Relaxed structures: R-3c ZnCO3(10-14) on R-3c GaBO3(10-14)

1 cell of ZnCO3(10-14) on 1 of GaBO3(10-14), with [1-210] along [1-210]; the film is strained by −1.6% and −3.0% in the plane and +2.8% along its normal. The learned potential PET-MAD placed the film on the substrate, for up to three pairs of terminations. DFT then relaxed up to 6 Å on each side of the interface, with the rest of the substrate held and the rest of the film rigid, and the same atoms of each slab alone.

The interface (14 B, 14 C, 14 Ga, 84 O and 14 Zn atoms), relaxed in r2SCAN+rVV10:
140
Lattice="4.5717 0 0 0 7.0777 0 0 0 50.4" pbc="T T F"
O 3.081 0.803 6.733
O 1.488 4.344 6.733
O 0.962 1.718 7.4
B 2.36 1.702 7.426
B 2.212 5.242 7.425
O 3.609 5.258 7.398
Ga 0.082 3.519 7.637
Ga 4.489 7.059 7.638
O 3.015 2.639 8.269
O 1.558 6.179 8.269
O 3.868 0.252 9.442
O 0.704 3.792 9.441
O 1.369 1.162 10.152
B 4.568 1.159 10.203
Ga 2.308 2.919 10.153
B 0.002 4.697 10.201
O 3.201 4.701 10.152
Ga 2.261 6.457 10.152
O 3.88 2.055 10.98
O 0.689 5.594 10.978
O 1.597 3.223 12.022
O 2.975 6.762 12.022
O 0.908 0.574 12.816
B 2.286 0.574 12.816
Ga 0 2.343 12.816
B 2.286 4.113 12.816
O 3.664 4.113 12.816
Ga 0 5.882 12.816
O 2.975 1.464 13.611
O 1.597 5.003 13.611
O 0.689 2.637 14.659
O 3.883 6.176 14.659
Ga 2.286 1.757 15.454
B 0 3.527 15.454
O 3.194 3.527 15.454
Ga 2.286 5.296 15.454
B 0 7.066 15.454
O 1.378 7.066 15.454
O 3.883 0.878 16.248
O 0.689 4.417 16.248
O 1.597 2.051 17.296
O 2.975 5.59 17.296
Ga 0 1.172 18.091
B 2.286 2.941 18.091
O 3.664 2.941 18.091
Ga 0 4.71 18.091
O 0.908 6.48 18.091
B 2.286 6.48 18.091
O 2.975 0.292 18.886
O 1.597 3.831 18.886
O 0.69 1.466 19.928
O 3.884 5.005 19.93
Ga 2.281 0.588 20.728
B 0.003 2.359 20.718
O 3.199 2.357 20.731
Ga 2.292 4.126 20.728
B 0.001 5.897 20.719
O 1.377 5.895 20.73
O 0.688 3.259 21.501
O 3.884 6.795 21.501
O 1.586 0.871 22.573
O 2.989 4.411 22.57
Ga 4.54 0.008 23.342
Ga 0.034 3.549 23.343
B 2.266 1.784 23.362
O 3.649 1.788 23.397
O 0.93 5.327 23.396
B 2.313 5.324 23.362
O 1.579 2.68 24.12
O 2.994 6.222 24.123
O 0.627 0.345 25.264
O 3.945 3.884 25.266
Zn 2.267 2.9 26.046
Zn 2.305 6.44 26.048
C 0 1.136 26.075
O 3.295 1.137 26.107
C 0.003 4.673 26.075
O 1.28 4.674 26.105
O 0.651 1.904 26.855
O 3.92 5.441 26.853
O 2.927 3.188 28.071
O 1.647 6.731 28.076
C 2.282 0.444 28.857
O 3.57 0.44 28.859
Zn 4.57 2.213 28.864
O 1.01 3.98 28.86
C 2.296 3.98 28.854
Zn 0.004 5.749 28.862
O 1.645 1.235 29.638
O 2.924 4.776 29.637
O 3.923 2.52 30.849
O 0.647 6.052 30.85
Zn 2.286 1.507 31.657
O 1.283 3.277 31.658
C 4.564 3.278 31.659
Zn 2.285 5.045 31.657
C 0.006 6.815 31.653
O 3.288 6.815 31.652
O 0.646 0.498 32.462
O 3.923 4.038 32.465
O 2.933 1.847 33.651
O 1.637 5.392 33.651
Zn 4.571 0.84 34.458
O 1.002 2.61 34.454
C 2.292 2.609 34.455
Zn 0 4.379 34.458
O 3.568 6.149 34.46
C 2.278 6.151 34.461
O 2.932 3.37 35.264
O 1.637 6.91 35.267
O 3.923 1.186 36.452
O 0.647 4.719 36.453
Zn 2.286 0.173 37.26
O 1.283 1.944 37.261
C 4.564 1.945 37.262
Zn 2.285 3.712 37.26
C 0.006 5.481 37.257
O 3.288 5.482 37.256
O 3.923 2.704 38.069
O 0.646 6.242 38.065
O 2.921 0.448 39.275
O 1.651 3.984 39.278
C 2.296 1.251 40.047
C 2.275 4.788 40.048
O 1.014 1.253 40.075
Zn 0.021 3.037 40.093
O 3.557 4.791 40.077
Zn 4.549 6.576 40.09
O 2.941 2.057 40.806
O 1.628 5.595 40.804
O 0.64 3.319 42.127
O 3.931 6.855 42.129
Zn 2.326 2.376 42.75
Zn 2.24 5.915 42.75
C 4.518 0.63 42.925
C 0.052 4.169 42.925
O 1.245 0.621 42.972
O 3.325 4.16 42.972
O 3.857 1.438 43.624
O 0.712 4.974 43.628

The strained slab of R-3c ZnCO3(10-14) alone (14 C, 42 O and 14 Zn atoms), relaxed in r2SCAN+rVV10:
70
Lattice="4.5717 0 0 0 7.0777 0 0 0 32" pbc="T T F"
O 0.708 0.25 6.834
O 3.86 3.789 6.834
C 0.051 1.058 7.535
O 3.321 1.069 7.492
O 1.246 4.608 7.492
C 4.517 4.598 7.534
Zn 2.328 2.86 7.72
Zn 2.24 6.399 7.72
O 0.64 1.904 8.338
O 3.929 5.444 8.337
O 2.941 3.162 9.661
O 1.631 6.702 9.661
C 2.277 0.428 10.421
O 3.559 0.425 10.394
Zn 0.023 2.18 10.367
O 1.013 3.964 10.393
C 2.295 3.968 10.42
Zn 4.549 5.718 10.364
O 1.651 1.233 11.191
O 2.921 4.772 11.19
O 3.925 2.517 12.393
O 0.649 6.049 12.393
Zn 2.288 1.504 13.2
O 1.285 3.274 13.201
C 4.566 3.276 13.203
Zn 2.287 5.043 13.2
C 0.008 6.812 13.197
O 3.29 6.812 13.196
O 0.648 0.495 14.005
O 3.925 4.035 14.009
O 2.935 1.844 15.195
O 1.639 5.389 15.194
Zn 0.001 0.837 16.002
O 1.004 2.607 15.997
C 2.294 2.606 15.999
Zn 0.002 4.376 16.002
C 2.28 6.148 16.004
O 3.571 6.146 16.003
O 2.934 3.367 16.807
O 1.639 6.907 16.811
O 3.925 1.183 17.996
O 0.649 4.716 17.997
Zn 2.288 0.17 18.803
O 1.285 1.941 18.805
C 4.566 1.942 18.806
Zn 2.287 3.709 18.803
C 0.008 5.479 18.8
O 3.29 5.479 18.799
O 3.925 2.702 19.612
O 0.648 6.239 19.608
O 2.924 0.446 20.819
O 1.653 3.981 20.821
O 1.016 1.25 21.619
C 2.298 1.248 21.591
Zn 0.022 3.034 21.637
C 2.277 4.785 21.591
O 3.559 4.788 21.62
Zn 4.551 6.573 21.634
O 2.943 2.054 22.349
O 1.63 5.592 22.347
O 0.642 3.317 23.67
O 3.933 6.852 23.672
Zn 2.328 2.373 24.293
Zn 2.242 5.912 24.293
O 1.247 0.618 24.515
C 4.52 0.627 24.468
C 0.054 4.166 24.469
O 3.327 4.157 24.515
O 3.859 1.435 25.167
O 0.714 4.971 25.171
